Relaxed crystal structures

Y12Co5Al (Immm), relaxed in r2SCAN:
{"group": "Immm", "cell": {"a": 9.521, "b": 9.422, "c": 9.897}, "sites": [["Y", "8l", 0, 0.2994, 0.3172], ["Y", "8m", 0.195, 0, 0.2172], ["Y", "8n", 0.1833, 0.2872, 0], ["Co", "2a", 0, 0, 0], ["Co", "4e", 0.3819, 0, 0], ["Co", "4j", 0.5, 0, 0.3912], ["Al", "2c", 0.5, 0.5, 0]]}

Y8Zr4Co5Al (Immm), relaxed in r2SCAN:
{"group": "Immm", "cell": {"a": 9.479, "b": 9.048, "c": 9.555}, "sites": [["Zr", "8l", 0, 0.3218, 0.3298], ["Y", "8m", 0.1882, 0, 0.2295], ["Y", "8n", 0.1817, 0.2802, 0], ["Co", "2a", 0, 0, 0], ["Co", "4e", 0.3594, 0, 0], ["Co", "4j", 0.5, 0, 0.3793], ["Al", "2c", 0.5, 0.5, 0]]}

Y8Th4Co5Al (Immm), relaxed in r2SCAN:
{"group": "Immm", "cell": {"a": 9.758, "b": 9.277, "c": 9.945}, "sites": [["Th", "8l", 0, 0.318, 0.3195], ["Y", "8m", 0.1862, 0, 0.2255], ["Y", "8n", 0.1811, 0.2822, 0], ["Co", "2a", 0, 0, 0], ["Co", "4e", 0.3543, 0, 0], ["Co", "4j", 0.5, 0, 0.3845], ["Al", "2c", 0.5, 0.5, 0]]}
